Relaxed structures from a DFT study of PO adsorbed on Rh(211)

They can include metastable forms and reference structures, such as a clean host or a free molecule. Learned potentials proposed many of the starting structures, and made any amorphous part.

A slab (OPRh72), relaxed in rev-vdW-DF2 with the first 36 atoms held:
74
Lattice="10.4379 0 0 -2.0876 10.227 0 0 0 22.5" pbc="T T F"
Rh 9.394 0.852 6
Rh 7.307 2.557 6
Rh 5.219 4.261 6
Rh 3.131 5.966 6
Rh 1.044 7.67 6
Rh -1.044 9.375 6
Rh 3.479 0 6.778
Rh 1.392 1.704 6.778
Rh -0.696 3.409 6.778
Rh 7.654 5.114 6.778
Rh 5.567 6.818 6.778
Rh 3.479 8.523 6.778
Rh 5.915 0.852 7.556
Rh 3.827 2.557 7.556
Rh 1.74 4.261 7.556
Rh -0.348 5.966 7.556
Rh 8.002 7.67 7.556
Rh 5.915 9.375 7.556
Rh 0 0 8.334
Rh 8.35 1.704 8.334
Rh 6.263 3.409 8.334
Rh 4.175 5.114 8.334
Rh 2.088 6.818 8.334
Rh 0 8.523 8.334
Rh 2.436 0.852 9.112
Rh 0.348 2.557 9.112
Rh 8.698 4.261 9.112
Rh 6.611 5.966 9.112
Rh 4.523 7.67 9.112
Rh 2.436 9.375 9.112
Rh 6.959 0 9.89
Rh 4.871 1.704 9.89
Rh 2.783 3.409 9.89
Rh 0.696 5.114 9.89
Rh -1.392 6.818 9.89
Rh 6.959 8.523 9.89
Rh 9.386 0.835 10.639
Rh 7.295 2.543 10.643
Rh 5.203 4.249 10.639
Rh 3.118 5.952 10.654
Rh 1.028 7.651 10.656
Rh -1.055 9.358 10.654
Rh 1.372 1.68 11.394
Rh 9.717 3.384 11.406
Rh 7.635 5.084 11.406
Rh 5.547 6.794 11.394
Rh 3.458 8.497 11.402
Rh 1.371 10.201 11.402
Rh 5.906 0.842 12.176
Rh 3.827 2.554 12.179
Rh 1.74 4.257 12.177
Rh -0.357 5.955 12.185
Rh 7.998 7.67 12.177
Rh 5.912 9.374 12.179
Rh 8.377 1.708 13.047
Rh 6.261 3.436 13.048
Rh 4.176 5.106 13.027
Rh 2.087 6.818 13.035
Rh 0 8.522 13.035
Rh 8.343 10.226 13.027
Rh 2.409 0.832 13.691
Rh 0.37 2.552 13.7
Rh 6.601 5.987 13.7
Rh 4.509 7.641 13.691
Rh 2.421 9.356 13.704
Rh 8.722 4.29 13.755
Rh 2.758 3.364 14.418
Rh 0.693 5.084 14.42
Rh 9.018 6.809 14.42
Rh 6.92 8.489 14.418
Rh 4.828 1.672 14.454
Rh 4.848 10.179 14.454
P 7.056 2.25 14.905
O 7.671 3.002 16.061

A slab (OPRh72), relaxed in rev-vdW-DF2 with the first 36 atoms held:
74
Lattice="10.4379 0 0 -2.0876 10.227 0 0 0 22.5" pbc="T T F"
Rh 9.394 0.852 6
Rh 7.307 2.557 6
Rh 5.219 4.261 6
Rh 3.131 5.966 6
Rh 1.044 7.67 6
Rh -1.044 9.375 6
Rh 3.479 0 6.778
Rh 1.392 1.704 6.778
Rh -0.696 3.409 6.778
Rh 7.654 5.114 6.778
Rh 5.567 6.818 6.778
Rh 3.479 8.523 6.778
Rh 5.915 0.852 7.556
Rh 3.827 2.557 7.556
Rh 1.74 4.261 7.556
Rh -0.348 5.966 7.556
Rh 8.002 7.67 7.556
Rh 5.915 9.375 7.556
Rh 0 0 8.334
Rh 8.35 1.704 8.334
Rh 6.263 3.409 8.334
Rh 4.175 5.114 8.334
Rh 2.088 6.818 8.334
Rh 0 8.523 8.334
Rh 2.436 0.852 9.112
Rh 0.348 2.557 9.112
Rh 8.698 4.261 9.112
Rh 6.611 5.966 9.112
Rh 4.523 7.67 9.112
Rh 2.436 9.375 9.112
Rh 6.959 0 9.89
Rh 4.871 1.704 9.89
Rh 2.783 3.409 9.89
Rh 0.696 5.114 9.89
Rh -1.392 6.818 9.89
Rh 6.959 8.523 9.89
Rh 9.375 0.844 10.631
Rh 1.04 7.65 10.631
Rh -1.053 9.363 10.636
Rh 7.291 2.545 10.653
Rh 5.205 4.245 10.657
Rh 3.123 5.948 10.653
Rh 1.374 1.677 11.409
Rh 9.722 3.387 11.396
Rh 7.632 5.09 11.404
Rh 5.548 6.791 11.404
Rh 3.462 8.499 11.396
Rh 1.368 10.204 11.409
Rh 5.914 0.85 12.178
Rh 3.804 2.528 12.201
Rh 1.738 4.261 12.178
Rh -0.352 5.965 12.181
Rh 7.993 7.659 12.178
Rh 5.915 9.371 12.181
Rh 10.425 0.028 13.006
Rh 8.348 1.702 13.024
Rh 6.259 3.409 13.036
Rh 4.176 5.11 13.036
Rh 2.086 6.815 13.024
Rh 0.03 8.515 13.005
Rh 0.336 2.58 13.698
Rh 8.684 4.241 13.693
Rh 6.6 5.952 13.712
Rh 4.506 7.652 13.693
Rh 2.461 9.368 13.698
Rh 2.444 0.863 13.814
Rh 4.872 1.673 14.424
Rh 2.752 3.404 14.424
Rh 0.661 5.083 14.419
Rh 4.848 10.187 14.419
Rh 9.042 6.785 14.469
Rh 6.926 8.511 14.468
P -1.276 9.092 14.847
O -0.484 10.06 15.75

A slab (OPRh72), relaxed in rev-vdW-DF2 with the first 36 atoms held:
74
Lattice="10.4379 0 0 -2.0876 10.227 0 0 0 22.5" pbc="T T F"
Rh 9.394 0.852 6
Rh 7.307 2.557 6
Rh 5.219 4.261 6
Rh 3.131 5.966 6
Rh 1.044 7.67 6
Rh -1.044 9.375 6
Rh 3.479 0 6.778
Rh 1.392 1.704 6.778
Rh -0.696 3.409 6.778
Rh 7.654 5.114 6.778
Rh 5.567 6.818 6.778
Rh 3.479 8.523 6.778
Rh 5.915 0.852 7.556
Rh 3.827 2.557 7.556
Rh 1.74 4.261 7.556
Rh -0.348 5.966 7.556
Rh 8.002 7.67 7.556
Rh 5.915 9.375 7.556
Rh 0 0 8.334
Rh 8.35 1.704 8.334
Rh 6.263 3.409 8.334
Rh 4.175 5.114 8.334
Rh 2.088 6.818 8.334
Rh 0 8.523 8.334
Rh 2.436 0.852 9.112
Rh 0.348 2.557 9.112
Rh 8.698 4.261 9.112
Rh 6.611 5.966 9.112
Rh 4.523 7.67 9.112
Rh 2.436 9.375 9.112
Rh 6.959 0 9.89
Rh 4.871 1.704 9.89
Rh 2.783 3.409 9.89
Rh 0.696 5.114 9.89
Rh -1.392 6.818 9.89
Rh 6.959 8.523 9.89
Rh 9.39 0.829 10.637
Rh 5.197 4.252 10.637
Rh 1.039 7.664 10.644
Rh 7.297 2.545 10.651
Rh 3.117 5.955 10.651
Rh -1.052 9.358 10.651
Rh 1.371 1.681 11.397
Rh 9.718 3.387 11.408
Rh 7.637 5.085 11.408
Rh 5.548 6.793 11.397
Rh 3.46 8.501 11.396
Rh 1.374 10.203 11.396
Rh 5.903 0.837 12.183
Rh 3.834 2.546 12.181
Rh 1.738 4.263 12.175
Rh -0.358 5.953 12.188
Rh 8.005 7.669 12.175
Rh 5.902 9.379 12.181
Rh 4.172 5.122 13.023
Rh 2.086 6.819 13.031
Rh 0.002 8.521 13.031
Rh -2.079 10.225 13.023
Rh 8.386 1.661 13.066
Rh 6.214 3.435 13.066
Rh 2.444 0.842 13.694
Rh 0.389 2.546 13.705
Rh 6.592 6.004 13.705
Rh 4.512 7.676 13.694
Rh 2.408 9.341 13.697
Rh 8.733 4.304 13.855
Rh 2.762 3.376 14.415
Rh 0.716 5.085 14.423
Rh 9.014 6.832 14.423
Rh 6.93 8.495 14.415
Rh 4.785 1.651 14.485
Rh 4.836 10.131 14.485
P 7.436 2.716 14.803
O 6.646 1.749 15.788

A slab (OPRh72), relaxed in rev-vdW-DF2 with the first 36 atoms held:
74
Lattice="10.4379 0 0 -2.0876 10.227 0 0 0 22.5" pbc="T T F"
Rh 9.394 0.852 6
Rh 7.307 2.557 6
Rh 5.219 4.261 6
Rh 3.131 5.966 6
Rh 1.044 7.67 6
Rh -1.044 9.375 6
Rh 3.479 0 6.778
Rh 1.392 1.704 6.778
Rh -0.696 3.409 6.778
Rh 7.654 5.114 6.778
Rh 5.567 6.818 6.778
Rh 3.479 8.523 6.778
Rh 5.915 0.852 7.556
Rh 3.827 2.557 7.556
Rh 1.74 4.261 7.556
Rh -0.348 5.966 7.556
Rh 8.002 7.67 7.556
Rh 5.915 9.375 7.556
Rh 0 0 8.334
Rh 8.35 1.704 8.334
Rh 6.263 3.409 8.334
Rh 4.175 5.114 8.334
Rh 2.088 6.818 8.334
Rh 0 8.523 8.334
Rh 2.436 0.852 9.112
Rh 0.348 2.557 9.112
Rh 8.698 4.261 9.112
Rh 6.611 5.966 9.112
Rh 4.523 7.67 9.112
Rh 2.436 9.375 9.112
Rh 6.959 0 9.89
Rh 4.871 1.704 9.89
Rh 2.783 3.409 9.89
Rh 0.696 5.114 9.89
Rh -1.392 6.818 9.89
Rh 6.959 8.523 9.89
Rh 9.39 0.832 10.631
Rh 7.298 2.546 10.636
Rh 5.2 4.254 10.631
Rh 3.116 5.954 10.653
Rh 1.03 7.654 10.657
Rh -1.052 9.357 10.653
Rh 1.374 1.681 11.396
Rh 9.719 3.386 11.409
Rh 7.637 5.086 11.409
Rh 5.547 6.796 11.396
Rh 3.457 8.499 11.404
Rh 1.373 10.2 11.404
Rh 5.906 0.841 12.178
Rh 3.827 2.553 12.181
Rh 1.739 4.259 12.178
Rh -0.371 5.937 12.201
Rh 8 7.67 12.178
Rh 5.911 9.374 12.181
Rh 8.381 1.697 13.004
Rh 6.25 3.437 13.004
Rh 4.173 5.111 13.025
Rh 2.084 6.819 13.036
Rh 0.001 8.52 13.036
Rh 8.349 10.225 13.025
Rh 2.419 0.834 13.693
Rh 0.374 2.55 13.699
Rh 6.599 5.989 13.699
Rh 4.509 7.651 13.693
Rh 2.425 9.362 13.712
Rh 8.707 4.272 13.816
Rh 2.76 3.369 14.419
Rh 0.698 5.082 14.424
Rh 9.015 6.813 14.424
Rh 6.924 8.492 14.419
Rh 4.839 1.694 14.469
Rh 4.868 10.194 14.469
P 7.075 2.274 14.845
O 7.868 3.245 15.746

A slab (OPRh72), relaxed in rev-vdW-DF2 with the first 36 atoms held:
74
Lattice="10.4379 0 0 -2.0876 10.227 0 0 0 22.5" pbc="T T F"
Rh 9.394 0.852 6
Rh 7.307 2.557 6
Rh 5.219 4.261 6
Rh 3.131 5.966 6
Rh 1.044 7.67 6
Rh -1.044 9.375 6
Rh 3.479 0 6.778
Rh 1.392 1.704 6.778
Rh -0.696 3.409 6.778
Rh 7.654 5.114 6.778
Rh 5.567 6.818 6.778
Rh 3.479 8.523 6.778
Rh 5.915 0.852 7.556
Rh 3.827 2.557 7.556
Rh 1.74 4.261 7.556
Rh -0.348 5.966 7.556
Rh 8.002 7.67 7.556
Rh 5.915 9.375 7.556
Rh 0 0 8.334
Rh 8.35 1.704 8.334
Rh 6.263 3.409 8.334
Rh 4.175 5.114 8.334
Rh 2.088 6.818 8.334
Rh 0 8.523 8.334
Rh 2.436 0.852 9.112
Rh 0.348 2.557 9.112
Rh 8.698 4.261 9.112
Rh 6.611 5.966 9.112
Rh 4.523 7.67 9.112
Rh 2.436 9.375 9.112
Rh 6.959 0 9.89
Rh 4.871 1.704 9.89
Rh 2.783 3.409 9.89
Rh 0.696 5.114 9.89
Rh -1.392 6.818 9.89
Rh 6.959 8.523 9.89
Rh 7.302 2.553 10.648
Rh 5.216 4.256 10.648
Rh 9.384 0.839 10.655
Rh 3.121 5.953 10.655
Rh 1.037 7.658 10.656
Rh -1.054 9.366 10.656
Rh 1.379 1.671 11.405
Rh 9.726 3.382 11.397
Rh 7.636 5.09 11.392
Rh 5.544 6.797 11.397
Rh 3.449 8.503 11.405
Rh 1.376 10.208 11.404
Rh 5.907 0.856 12.175
Rh 3.833 2.55 12.175
Rh 1.738 4.255 12.174
Rh -0.354 5.958 12.183
Rh 7.996 7.662 12.183
Rh 5.909 9.372 12.174
Rh 10.407 0.01 13.025
Rh 8.344 1.709 13.039
Rh 6.258 3.404 13.045
Rh 4.181 5.108 13.039
Rh 2.103 6.79 13.025
Rh -0.035 8.48 13.052
Rh 0.333 2.554 13.701
Rh 8.683 4.248 13.693
Rh 6.601 5.948 13.693
Rh 4.523 7.655 13.701
Rh 2.403 0.897 13.79
Rh 2.486 9.351 13.791
Rh 4.878 1.713 14.427
Rh 2.75 3.401 14.42
Rh 0.659 5.071 14.417
Rh 8.987 6.746 14.447
Rh 6.925 8.477 14.417
Rh 4.87 10.193 14.42
P 0.62 9.283 15.054
O 0.263 8.847 16.433
